Relaxed surfaces of MoNbZr7 (R3)

Miller indices refer to the conventional cell with roughly a = 8.6 Å, c = 9.2 Å. A slab's termination, or an adsorbate's site, needn't be the most stable one. Unless it was free, the lattice is the bulk crystal's, which may come from another functional.

A (10-11) slab (3 Mo, 3 Nb and 21 Zr atoms), relaxed in r2SCAN with the first 11 atoms held:
27
Lattice="5.8234 0 0 -0.432 5.8073 0 0 0 31.3396" pbc="T T F"
Zr 2.936 5.333 12.262
Zr -0.222 4.029 13.289
Zr 2.604 2.805 13.963
Zr 5.101 1.068 14.343
Zr 1.613 5.737 15.129
Mo 4.155 4.475 15.773
Zr 0.687 2.995 16.347
Zr 3.602 1.886 16.979
Nb 0.169 0.182 17.414
Zr 2.504 4.868 18.051
Zr 5.169 3.564 19.077
Zr 0.127 4.484 7.729
Zr 2.995 3.435 8.252
Zr 5.467 1.569 8.664
Zr 2.412 0.449 9.294
Mo 4.561 4.912 9.991
Zr 1.158 3.445 10.563
Zr 4.003 2.338 11.19
Nb 0.611 0.677 11.646
Zr 2.12 2.254 19.709
Zr 4.704 0.644 20.147
Zr 1.17 5.245 20.922
Mo 3.7 3.945 21.477
Zr 0.292 2.471 22.22
Zr 3.184 1.326 22.735
Nb 5.135 5.355 22.994
Zr 2.257 4.298 23.677

A (10-11) slab (6 Mo, 6 Nb and 42 Zr atoms), relaxed in r2SCAN with the first 26 atoms held:
54
Lattice="5.8234 0 0 0.864 11.6147 0 0 0 32.366" pbc="T T F"
Zr 5.533 2.484 12.262
Zr 5.965 8.292 12.262
Zr 4.466 5.73 13.289
Zr 4.898 11.537 13.289
Zr 3.036 3.002 13.963
Zr 3.468 8.81 13.963
Zr 1.119 0.642 14.343
Zr 1.551 6.449 14.343
Zr 6.033 3.773 15.129
Zr 6.465 9.58 15.129
Mo 4.587 1.332 15.773
Mo 5.019 7.139 15.773
Zr 3.368 4.9 16.347
Zr 3.8 10.708 16.347
Zr 2.045 2.075 16.979
Zr 2.477 7.882 16.979
Nb 0.601 5.625 17.414
Nb 1.033 11.432 17.414
Zr 5.101 2.95 18.051
Zr 5.533 8.757 18.051
Zr 3.602 0.388 19.077
Zr 4.034 6.195 19.077
Zr 2.604 3.468 19.752
Zr 3.036 9.275 19.752
Zr 0.687 1.107 20.132
Zr 1.119 6.914 20.132
Zr 5.331 11.075 7.716
Zr 3.547 2.46 8.263
Zr 4.15 8.277 8.272
Zr 1.607 0.176 8.64
Zr 1.86 6.04 8.665
Zr 0.721 3.276 9.331
Zr 1.163 9.101 9.288
Mo 4.984 0.865 9.978
Mo 5.481 6.729 10.043
Zr 3.758 4.407 10.463
Zr 4.24 10.186 10.575
Zr 2.933 7.41 11.142
Zr 2.463 1.646 11.183
Nb 1.069 5.148 11.578
Nb 1.488 10.959 11.636
Zr 5.624 4.241 20.918
Zr 6.025 10.064 20.991
Mo 4.142 1.857 21.52
Mo 4.563 7.579 21.595
Zr 2.88 5.256 22.089
Zr 3.349 11.167 22.201
Zr 2.065 8.327 22.732
Zr 1.541 2.536 22.783
Nb 5.469 0.346 23.019
Nb 5.948 6.01 23.204
Zr 4.561 3.373 23.755
Zr 5.097 8.974 23.823
Zr 3.529 6.505 24.554

A (2-1-13) slab (5 Mo, 5 Nb and 35 Zr atoms), relaxed in r2SCAN with the first 9 atoms held:
45
Lattice="5.8234 0 0 -0.432 13.3954 0 0 0 25.5692" pbc="T T F"
Nb 0.601 11.158 12.519
Zr 5.533 5.126 12.642
Zr 3.368 9.872 12.608
Zr 1.551 0.761 12.772
Mo 5.019 2.344 12.894
Zr 2.477 3.76 12.859
Zr 4.034 12.883 12.863
Zr 0.21 8.252 12.97
Zr 3.036 6.857 13.05
Zr 1.994 3.84 7.745
Zr 0.153 7.942 7.727
Zr 3.552 13.045 7.778
Zr 4.884 2.541 7.866
Zr 2.991 6.729 7.89
Zr 0.637 11.245 7.974
Nb 1.649 1.005 8.142
Mo 5.495 5.294 8.092
Zr 3.55 9.866 8.134
Zr 3.835 4.62 10.12
Nb 1.139 5.99 10.075
Zr -0.345 13.262 10.14
Zr 1.583 8.951 10.211
Zr 2.429 11.931 10.318
Zr 0.666 3.011 10.382
Zr 4.471 7.628 10.351
Mo 5.045 10.496 10.355
Zr 3.449 1.597 10.454
Nb 0.56 2.986 15.012
Zr 3.378 1.645 15.196
Zr 5.038 10.394 15.156
Zr 1.17 6 15.314
Zr 4.072 4.692 15.412
Mo 4.54 7.553 15.402
Zr 2.011 8.97 15.406
Zr 2.41 11.983 15.389
Zr 0.221 0.12 15.525
Zr 2.124 3.698 17.418
Nb 0.092 8.233 17.425
Mo 4.041 12.793 17.527
Zr 2.894 6.851 17.616
Zr 5.039 2.224 17.67
Zr 0.577 11.211 17.712
Zr 3.509 10.059 17.78
Zr 2.172 0.632 17.909
Zr -0.134 5.518 18.068

A (01-12) slab (3 Mo, 3 Nb and 21 Zr atoms), relaxed in r2SCAN with the first 9 atoms held:
27
Lattice="5.8234 0 0 0 8.5355 0 0 0 25.9801" pbc="T T F"
Zr 4.034 1.547 11.438
Zr 1.119 2.791 11.726
Mo 4.587 4.268 12.308
Zr 2.045 5.632 12.691
Zr 5.101 7.001 12.885
Zr 2.604 0 13.784
Zr 5.601 1.357 14.118
Zr 2.936 3.011 14.249
Nb 0.169 4.268 14.542
Zr 4.451 5.965 7.726
Zr 1.532 7.209 7.992
Mo 5.003 8.45 8.561
Zr 2.575 1.392 8.774
Zr 5.536 2.621 8.977
Zr 3.088 4.285 9.841
Zr 0.189 5.634 10.175
Zr 3.337 7.243 10.357
Nb 0.704 0.043 10.687
Zr 3.651 5.764 15.44
Zr 0.772 7.085 15.688
Mo 4.128 8.534 16.152
Zr 1.611 1.407 16.634
Zr 4.613 2.822 16.885
Zr 1.677 4.419 17.176
Zr 2.475 7.328 18.112
Nb 5.467 0.084 18.229
Zr 5.25 5.924 18.197

A (10-10) slab (5 Mo, 5 Nb and 35 Zr atoms), relaxed in r2SCAN with the first 9 atoms held:
45
Lattice="8.5355 0 0 0 9.3081 0 0 0 25.144" pbc="T T F"
Zr 1.477 5.332 12.428
Zr 7.179 7.125 12.483
Zr 6.989 0.919 12.585
Zr 1.256 2.229 12.622
Zr 4.268 2.799 12.589
Nb 4.268 6.558 12.589
Mo 4.268 9.197 12.589
Zr 7.172 4.022 12.698
Zr 1.534 8.435 12.716
Zr 7.094 0.926 7.613
Zr 1.693 8.492 7.597
Zr 6.928 4.02 7.711
Nb 4.312 0.385 7.836
Zr 1.597 2.222 7.761
Zr 1.282 5.323 7.827
Zr 4.273 6.102 7.783
Mo 4.263 2.972 7.925
Zr 7.243 7.129 7.865
Zr 5.759 2.206 10.018
Nb 0.01 3.396 10.016
Zr 2.915 4.048 10.023
Zr 0.036 9.136 10.027
Mo 0.007 6.13 10.103
Zr 2.71 7.15 10.117
Zr 5.559 8.394 10.09
Zr 2.898 0.966 10.231
Zr 5.799 5.322 10.226
Zr 5.713 8.384 14.941
Zr 2.935 0.95 15.027
Zr 2.702 4.047 15.023
Zr 5.582 5.266 15.008
Nb 8.51 0.321 15.051
Mo 8.508 3.062 15.087
Zr 2.9 7.137 15.137
Zr 5.826 2.224 15.167
Zr 8.523 6.078 15.182
Nb 4.27 3.416 17.243
Zr 1.139 8.387 17.246
Zr 1.362 2.208 17.264
Mo 4.274 5.987 17.258
Zr 7.175 4.056 17.368
Zr 7.046 0.842 17.475
Zr 6.788 7.085 17.534
Zr 4.166 8.853 17.492
Zr 1.719 5.316 17.634

A (0001) slab (4 Mo, 4 Nb and 28 Zr atoms), relaxed in r2SCAN with the first 18 atoms held:
36
Lattice="8.5355 0 0 4.2678 7.392 0 0 0 26.1008" pbc="T T F"
Zr 7.172 2.574 10.603
Zr 11.256 4.924 10.603
Zr 7.179 7.286 10.603
Nb 0 0 11.17
Mo 8.536 4.928 11.633
Zr 4.268 2.464 11.826
Zr 9.792 2.497 12.395
Zr 5.802 5.056 12.395
Zr 10.013 7.231 12.395
Zr 2.904 0.11 13.705
Zr 6.989 2.46 13.705
Zr 2.911 4.822 13.705
Nb 8.536 4.928 14.272
Mo 4.268 2.464 14.736
Zr 0 0 14.929
Zr 5.524 0.033 15.498
Zr 1.534 2.592 15.498
Zr 5.745 4.767 15.498
Zr 2.777 0.113 7.595
Zr 7.049 2.349 7.595
Zr 2.977 4.93 7.595
Mo 0 0 8.587
Zr 8.536 4.928 8.845
Nb 4.268 2.464 8.94
Zr 5.827 0.041 9.181
Zr 1.389 2.325 9.181
Zr 5.587 5.026 9.181
Zr 2.679 0.005 16.922
Zr 7.192 2.318 16.922
Zr 2.932 5.069 16.922
Zr 8.536 4.928 17.232
Nb 4.268 2.464 17.256
Mo 0 0 17.667
Zr 5.822 0.092 18.542
Zr 1.436 2.304 18.542
Zr 5.545 4.996 18.542

A (11-20) slab (3 Mo, 3 Nb and 21 Zr atoms), relaxed in r2SCAN with the first 9 atoms held:
27
Lattice="5.8234 0 0 -0.864 7.8769 0 0 0 26.6169" pbc="T T F"
Zr 4.898 3.163 11.768
Zr 3.341 0.476 11.951
Zr 0.642 5.843 11.958
Mo 0.059 0.094 13.315
Nb 1.465 2.327 13.315
Zr 3.468 5.508 13.315
Zr 4.232 2.034 14.571
Zr 0.141 4.61 14.849
Zr 1.551 7.389 14.792
Zr 0.826 2.175 7.787
Zr 3.059 4.393 7.768
Zr 4.99 6.921 7.764
Zr 3.782 1.424 8.928
Mo -0.424 4.042 9.147
Nb 1.291 6.419 9.2
Zr 3.803 6.008 10.327
Zr 2.034 3.444 10.448
Zr 0.581 0.751 10.461
Zr 4.438 7.073 16.088
Zr 1.034 1.887 16.273
Zr 2.949 4.342 16.295
Mo -0.41 3.946 17.478
Nb 1.18 6.225 17.528
Zr 3.794 1.305 17.743
Zr 0.887 0.435 18.85
Zr 4.04 5.858 18.82
Zr 1.709 3.538 18.926

A (12-32) slab (5 Mo, 5 Nb and 35 Zr atoms), relaxed in r2SCAN with the first 15 atoms held:
45
Lattice="7.9242 0 0 -0.635 10.3133 0 0 0 26.5908" pbc="T T F"
Nb 5.481 7.741 11.254
Zr 1.141 6.374 11.655
Zr 3.932 4.88 11.905
Mo 7.376 3.288 12.291
Zr 2.61 1.646 12.626
Zr 4.888 10.306 12.798
Zr 0.5 9.053 13.188
Zr 6.541 5.789 13.347
Zr 3.436 7.546 13.395
Nb 1.519 4.209 13.649
Zr 5.103 2.842 14.05
Zr -0.03 1.348 14.3
Mo 2.779 10.069 14.686
Zr 5.937 8.427 15.022
Zr 0.926 6.774 15.193
Zr 2.467 8.647 7.931
Mo 0.267 0.053 8.015
Zr 5.512 7.206 8.184
Zr 1.184 5.761 8.428
Zr 7.365 2.553 8.562
Zr 4.064 4.262 8.658
Nb 2.236 0.927 9.081
Zr 5.099 10.013 9.167
Zr -0.018 8.357 9.678
Mo 3.376 6.78 9.822
Zr 6.592 5.168 10.164
Zr 1.597 3.589 10.458
Zr 5.039 2.327 10.736
Zr 0.036 0.788 10.997
Zr 2.659 9.318 10.979
Zr 4.274 5.363 15.561
Zr 2.533 2.263 15.808
Zr 7.358 3.984 15.818
Nb 5.54 0.664 16.154
Zr 0.479 9.626 16.371
Zr 3.323 8.089 16.658
Mo 6.63 6.566 17.003
Zr 1.959 4.814 17.511
Zr 4.939 3.222 17.644
Zr 0.091 1.876 17.755
Zr 3.35 0.353 18.06
Nb 0.827 7.491 18.192
Zr 5.857 9.101 18.155
Zr 4.452 6.194 18.665
Zr 7.265 4.822 18.919

A (11-23) slab (5 Mo, 5 Nb and 35 Zr atoms), relaxed in r2SCAN with the first 18 atoms held:
45
Lattice="5.8234 0 0 0.432 13.3954 0 0 0 27.1728" pbc="T T F"
Zr 0.573 10.574 11.365
Zr 1.983 1.653 11.528
Zr 4.232 6.359 11.495
Nb 1.465 7.474 12.144
Mo 5.451 2.893 12.519
Zr 3.9 11.776 12.675
Zr 2.909 4.085 13.285
Zr 4.898 8.707 13.397
Zr 1.074 12.975 13.393
Zr 5.965 5.336 13.874
Zr 3.8 1.122 14.004
Zr 1.983 9.811 14.038
Nb 1.033 2.237 14.654
Mo 5.451 11.052 15.029
Zr 3.468 6.539 15.185
Zr 2.909 12.243 15.795
Zr 4.466 3.47 15.907
Zr 0.642 7.737 15.903
Zr 4.511 8.728 7.799
Mo 0.614 13.355 7.956
Zr 3.404 1.045 8.267
Zr 1.687 10.13 8.352
Zr 5.267 5.788 8.515
Zr 0.558 2.333 8.867
Zr 4.77 11.526 8.902
Zr 2.425 6.949 9.045
Nb 2.021 12.651 9.862
Mo 5.903 8.132 9.98
Zr 3.942 3.584 10.198
Zr 3.338 9.379 10.707
Zr 4.886 0.492 10.828
Zr 1.047 4.82 10.827
Zr 5.577 0.17 16.371
Zr 1.613 4.499 16.582
Zr 3.839 9.283 16.55
Nb 0.98 10.385 17.174
Mo 5.005 5.832 17.46
Zr 2.991 1.292 17.649
Zr 2.399 7.022 18.311
Zr 4.521 11.696 18.317
Zr 0.164 2.517 18.462
Zr 5.46 8.203 18.841
Zr 1.616 12.662 18.814
Zr 3.349 4.11 19.031
Nb 0.553 5.195 19.409

A (22-43) slab (6 Mo, 6 Nb and 42 Zr atoms), relaxed in r2SCAN with the first 27 atoms held:
54
Lattice="7.9242 0 0 3.3271 14.0511 0 0 0 25.5109" pbc="T T F"
Zr 2.579 0.809 10.787
Nb 8.808 13.252 10.816
Zr 8.85 5.354 11.016
Zr 7.259 10.321 10.969
Zr 4.468 11.836 10.978
Zr 7.398 2.532 11.135
Zr 5.937 7.012 11.129
Mo 2.779 8.687 11.079
Zr 4.463 4.053 11.188
Zr 9.868 10.971 12.546
Nb 4.846 9.363 12.574
Zr 3.297 6.433 12.728
Zr 8.43 7.947 12.736
Zr 4.888 1.465 12.775
Mo 6.741 4.798 12.837
Zr 0.5 0.164 12.946
Zr 1.975 3.123 12.887
Zr 6.764 12.694 12.893
Nb 8.808 5.474 14.332
Zr 5.906 7.082 14.304
Zr 7.259 2.544 14.486
Zr 4.468 4.058 14.495
Zr 4.253 11.627 14.533
Mo 2.779 0.909 14.595
Zr 9.264 13.285 14.645
Zr 2.801 8.805 14.651
Zr 7.79 10.326 14.704
Zr 2.439 0.715 7.652
Zr 4.56 11.891 7.71
Zr 8.795 13.334 7.694
Zr 7.343 10.433 7.772
Mo 7.493 2.364 8.034
Zr 6.707 4.715 9.023
Zr 5.069 1.823 9.165
Nb 1.578 3.014 9.2
Zr 7.864 0.088 9.343
Zr 4.877 9.269 9.308
Zr 9.925 10.966 9.298
Mo 6.696 12.599 9.282
Zr 3.419 6.341 9.49
Zr 8.492 8.023 9.48
Nb 4.826 1.499 15.955
Zr 1.931 3.229 16.055
Zr 3.439 6.375 16.138
Zr 0.477 0.181 16.265
Zr 6.724 4.857 16.264
Zr 8.31 7.748 16.306
Mo 10.012 11.066 16.28
Zr 6.592 12.664 16.3
Zr 5.415 9.415 16.384
Nb 4.132 11.68 17.656
Zr 9.277 13.22 17.757
Zr 2.77 8.96 17.871
Zr 7.844 10.381 17.912
